Relaxed structures from a DFT study of the gas-phase oxidative addition MoHCp(CO)2 + SiH4 → MoH2(SiH3)Cp(CO)2

They can include metastable forms and fragments. Learned potentials proposed many of the starting structures.

A free molecule (7 C, 10 H, 1 Mo, 2 O and 1 Si atoms, singlet), relaxed in ωB97X-D3(BJ):
21
pbc="F F F"
Mo -0.237 -0.155 -0.51
C -1.951 0.068 1.079
H -2.955 0.398 0.814
C -1.489 -1.279 1.101
H -2.083 -2.16 0.861
C -0.125 -1.282 1.516
H 0.503 -2.16 1.657
C 0.262 0.071 1.739
H 1.228 0.406 2.115
C -0.871 0.903 1.467
H -0.897 1.989 1.551
C 1.1 -1.206 -1.495
O 1.861 -1.878 -2.037
C -1.231 0.454 -2.119
O -1.827 0.813 -3.029
H -0.855 -1.462 -1.393
H 0.132 1.439 -1.012
Si 1.974 1.068 -0.598
H 3.051 0.206 -0.022
H 1.962 2.287 0.262
H 2.445 1.479 -1.946
